Relaxed surfaces of YZr2B6 (P6/mmm)

Miller indices refer to the conventional cell with roughly a = 5.6 Å, c = 3.6 Å. A slab's termination, or an adsorbate's site, needn't be the most stable one. Unless it was free, the lattice is the bulk crystal's, which may come from another functional.

A (11-21) slab (30 B, 5 Y and 10 Zr atoms), relaxed in r2SCAN:
45
Lattice="6.6496 0 0 -0.3273 6.6415 0 0 0 24.9208" pbc="T T F"
Y 4.02 4.223 7.758
B 3.828 1.65 7.881
B 1.459 3.904 7.881
B 5.899 6.197 7.877
Zr 6.354 1.976 8.084
Zr 1.661 6.444 8.084
B 4.592 0.189 8.417
B 2.252 2.366 8.385
B -0.037 4.596 8.417
B 1.459 1.533 9.852
B 5.754 3.72 9.867
B 3.432 5.931 9.867
Zr 3.991 1.887 10.288
Zr 1.689 4.079 10.288
Y 5.987 6.289 10.313
B 6.531 2.241 10.586
B 4.197 4.409 10.585
B 1.917 6.634 10.586
B 5.748 1.415 12.114
B 3.461 3.636 12.065
B 1.131 5.81 12.114
Y 1.671 1.755 12.46
Zr 5.991 3.973 12.46
Zr 3.673 6.179 12.46
B 4.244 2.096 12.806
B 1.884 4.342 12.806
B 6.203 6.516 12.856
B 3.461 1.27 14.335
B 1.098 3.519 14.335
B 5.467 5.743 14.336
Zr 6.001 1.624 14.632
Y 3.677 3.863 14.608
Zr 1.326 6.074 14.632
B 1.883 1.978 15.069
B 6.232 4.222 15.054
B 3.91 6.433 15.054
B 1.09 1.145 16.535
B 5.399 3.322 16.504
B 3.052 5.556 16.504
Zr 3.637 1.535 16.837
Zr 1.354 3.709 16.837
B 6.164 1.861 17.04
B 3.766 3.956 17.043
B 1.556 6.248 17.04
Y 5.644 5.929 17.163

A (10-10) slab (18 B, 3 Y and 6 Zr atoms), relaxed in r2SCAN with the first 9 atoms held:
27
Lattice="3.6453 0 0 0 5.5614 0 0 0 28.1434" pbc="T T F"
B 1.823 0.902 12.466
Y 0 2.781 12.466
B 1.823 4.66 12.466
Zr 0 0 14.072
B 1.823 1.841 14.094
B 1.823 3.72 14.094
B 1.823 0.94 15.655
Zr 0 2.781 15.677
B 1.823 4.622 15.655
Y 0 0 7.418
B 1.823 1.966 7.857
B 1.823 3.595 7.857
B 1.823 0.904 9.245
B 1.823 4.657 9.245
Zr 0 2.781 9.288
B 1.823 1.832 10.845
B 1.823 3.73 10.845
Zr 0 0 10.854
Y 0 0 17.296
B 1.823 1.88 17.274
B 1.823 3.682 17.274
B 1.823 0.909 18.94
Zr 0 2.781 18.921
B 1.823 4.652 18.94
B 1.823 1.935 20.357
B 1.823 3.626 20.357
Zr 0 0 20.542

A (30-32) slab (54 B, 9 Y and 18 Zr atoms), relaxed in r2SCAN:
81
Lattice="5.5614 0 0 0 14.5732 0 0 0 24.9708" pbc="T T F"
Y 2.781 11.454 7.492
Zr 2.781 1.726 7.755
Zr 2.781 6.68 7.789
B 1.98 4.048 7.882
B 3.581 4.048 7.882
B 1.944 8.997 7.898
B 3.617 8.997 7.898
B 1.943 13.94 7.876
B 3.618 13.94 7.876
Y 0 5.459 8.719
B 0.921 3.001 8.831
B 4.641 3.001 8.831
B 0.945 7.915 8.824
B 4.616 7.915 8.824
B 0.908 12.777 8.832
B 4.653 12.777 8.832
Zr 0 0.588 8.854
Zr 0 10.307 8.873
B 1.855 11.686 10.05
B 3.707 11.686 10.05
B 1.851 1.997 10.067
B 3.711 1.997 10.067
Zr 2.781 4.42 10.148
B 1.879 6.822 10.081
B 3.682 6.822 10.081
Zr 2.781 9.296 10.166
Y 2.781 14.114 10.179
B 0.933 10.649 11.23
B 4.628 10.649 11.23
B 0.892 0.917 11.272
B 4.669 0.917 11.272
Zr 0 3.341 11.265
B 0.923 5.743 11.253
B 4.638 5.743 11.253
Y 0 8.197 11.272
Zr 0 13.053 11.277
B 1.827 4.732 12.449
B 3.734 4.732 12.449
Y 2.781 2.287 12.485
Zr 2.781 7.146 12.485
B 1.874 9.574 12.485
B 3.688 9.574 12.485
Zr 2.781 12.002 12.486
B 1.827 14.417 12.522
B 3.734 14.417 12.522
Zr 0 1.234 13.706
B 0.892 3.657 13.699
B 4.669 3.657 13.699
Zr 0 6.095 13.694
B 0.933 8.499 13.741
B 4.628 8.499 13.741
Y 0 10.951 13.699
B 0.923 13.405 13.718
B 4.638 13.405 13.718
Zr 2.781 0.155 14.822
Y 2.781 5.034 14.791
Zr 2.781 9.852 14.805
B 1.851 2.578 14.904
B 3.711 2.578 14.904
B 1.855 7.462 14.921
B 3.707 7.462 14.921
B 1.879 12.326 14.889
B 3.682 12.326 14.889
B 0.921 1.574 16.14
B 4.641 1.574 16.14
Zr 0 3.987 16.117
B 0.908 6.371 16.139
B 4.653 6.371 16.139
Zr 0 8.841 16.098
B 0.945 11.233 16.147
B 4.616 11.233 16.147
Y 0 13.689 16.251
B 1.98 0.527 17.089
B 3.581 0.527 17.089
B 1.943 5.208 17.095
B 3.618 5.208 17.095
B 1.944 10.151 17.073
B 3.617 10.151 17.073
Zr 2.781 2.848 17.216
Zr 2.781 12.468 17.182
Y 2.781 7.694 17.479

A (21-31) slab (42 B, 7 Y and 14 Zr atoms), relaxed in r2SCAN with the first 23 atoms held:
63
Lattice="6.6496 0 0 1.671 9.016 0 0 0 26.6779" pbc="T T F"
B 1.458 3.016 11.413
B 4.21 6.009 11.458
Zr 3.997 3.439 11.707
B 3.751 0.875 11.986
B 6.536 3.887 11.963
Y 6.322 1.293 12.25
B 2.244 1.711 12.514
B 7.78 7.716 12.536
Zr 3.669 8.163 12.792
B 3.456 5.593 13.042
B 6.208 8.587 13.086
Zr 5.995 6.017 13.335
B 5.75 3.453 13.614
B 1.884 6.464 13.592
Y 1.671 3.87 13.878
B 4.242 4.288 14.142
B 1.458 1.277 14.164
Zr 3.997 1.724 14.421
B 6.536 2.148 14.715
B 5.454 8.17 14.67
Zr 7.993 8.594 14.964
B 2.212 0.025 15.22
B 7.748 6.03 15.243
Zr 4.369 0.492 8.041
B 3.297 8.959 7.976
B 0.242 0.706 8.279
B 5.874 7.076 8.333
Zr 1.612 7.276 8.486
Y 4.02 5.085 8.724
B 4.278 7.769 8.652
B 1.454 4.813 8.934
B 6.595 5.621 9.29
B 3.826 2.581 9.375
Zr 6.378 3.018 9.529
B 6.086 0.427 9.815
B 2.248 3.488 9.816
Zr 2.015 0.937 10.091
B 4.543 1.316 10.357
B 3.411 7.282 10.358
Y 5.972 7.737 10.684
B 5.748 5.14 10.883
B 1.908 8.128 10.891
Zr 1.678 5.582 11.214
Y 3.684 6.442 15.44
B 3.471 3.871 15.789
B 6.241 6.889 15.784
Zr 6.012 4.274 15.994
B 5.784 1.714 16.34
B 1.898 4.74 16.337
Zr 1.648 2.125 16.553
B 3.048 8.539 16.834
B 4.264 2.605 16.852
B 6.532 0.385 17.286
Y 3.937 0.003 17.361
B 5.423 6.384 17.38
Zr 1.356 6.872 17.637
B 3.767 7.172 17.758
B 1.068 4.356 17.986
Zr 3.717 4.826 18.189
B 6.158 5.083 18.297
B 3.39 2.429 18.36
B 2.037 3.158 18.678
Y 6.032 2.528 18.878

A (20-21) slab (72 B, 12 Y and 24 Zr atoms), relaxed in r2SCAN:
108
Lattice="9.1696 0 0 -3.373 10.599 0 0 0 27.3557" pbc="T T F"
Y 0.098 0.037 7.575
B 6.745 0.117 8.215
B 5.273 3.777 8.236
B 4.79 5.26 8.232
B 3.871 9.11 8.208
Zr 2.899 3.817 8.421
Zr 1.404 9.229 8.425
B 0.84 2.284 8.78
B -1.371 9.211 8.757
B 0.355 3.872 8.88
B -0.879 7.658 8.892
Zr 7.522 2.407 9.029
Zr 5.83 7.683 9.015
B 5.536 0.766 9.295
B 4.938 2.515 9.279
B 3.785 6.102 9.266
B 3.261 7.879 9.284
Y 1.184 6.226 9.493
Y 2.906 0.909 9.559
B 0.306 1.061 10.013
B -0.76 4.609 10.015
B -1.328 6.399 10.01
B -2.508 9.913 10.011
Zr 5.852 4.781 10.342
Zr 4.149 10.076 10.432
B 3.76 3.169 10.676
B 3.206 4.889 10.671
B 2.097 8.475 10.671
B 1.55 10.192 10.675
Zr 1.227 3.294 11.068
Zr -0.442 8.627 11.055
B 8.375 1.69 11.32
B 7.808 3.468 11.313
B 6.693 6.988 11.304
B 6.127 8.761 11.309
Y 5.796 1.854 11.665
Y 4.113 7.137 11.654
B 3.766 0.228 12
B 3.204 1.991 11.999
B 2.075 5.528 11.989
B 1.517 7.288 11.989
Zr 1.212 0.387 12.341
Zr -0.467 5.688 12.321
B 7.81 0.519 12.695
B 6.672 4.098 12.68
B 6.124 5.812 12.676
B 4.988 9.388 12.691
Zr 4.109 4.229 13.026
Zr 2.419 9.521 13.029
B 2.119 2.607 13.327
B 1.549 4.403 13.33
B 0.437 7.899 13.323
B -0.137 9.699 13.32
Y -0.481 2.771 13.683
Y -2.155 8.062 13.673
B 6.671 1.134 14.036
B 6.097 2.935 14.033
B 4.985 6.431 14.025
B 4.414 8.227 14.029
Zr 4.115 1.313 14.326
Zr 2.424 6.604 14.329
B 1.546 1.445 14.665
B 0.41 5.022 14.68
B -0.138 6.736 14.676
B -1.277 10.314 14.661
Zr 7.001 5.145 15.035
Zr 5.322 10.447 15.015
B 6.141 0.006 15.355
B 5.016 3.546 15.366
B 4.459 5.305 15.366
B 3.33 8.842 15.356
Y 2.421 3.696 15.702
Y 0.738 8.98 15.691
B 0.407 2.073 16.046
B -1.274 7.365 16.043
B -1.841 9.144 16.036
B -0.159 3.846 16.052
Zr 6.975 2.206 16.301
Zr 5.307 7.54 16.288
B 4.983 0.642 16.681
B 4.437 2.359 16.685
B 3.327 5.945 16.685
B 2.773 7.665 16.679
Zr 2.385 0.757 16.924
Zr 0.682 6.052 17.014
B -0.128 0.921 17.344
B -1.308 4.435 17.346
B -1.876 6.225 17.34
B -2.942 9.772 17.342
Y 3.628 9.924 17.797
Y 5.35 4.607 17.862
B 3.273 2.955 18.072
B 2.749 4.732 18.09
B 1.596 8.319 18.077
B 0.998 10.068 18.061
Zr 0.704 3.151 18.341
Zr -0.988 8.427 18.327
B 7.412 3.176 18.464
B 6.179 6.961 18.476
B 7.905 1.623 18.598
B 5.694 8.549 18.576
Zr 5.13 1.605 18.931
Zr 3.635 7.017 18.935
B 3.162 0.118 19.141
B 2.663 1.724 19.148
B 1.744 5.573 19.124
B 1.261 7.056 19.12
Y 0.639 0.197 19.781
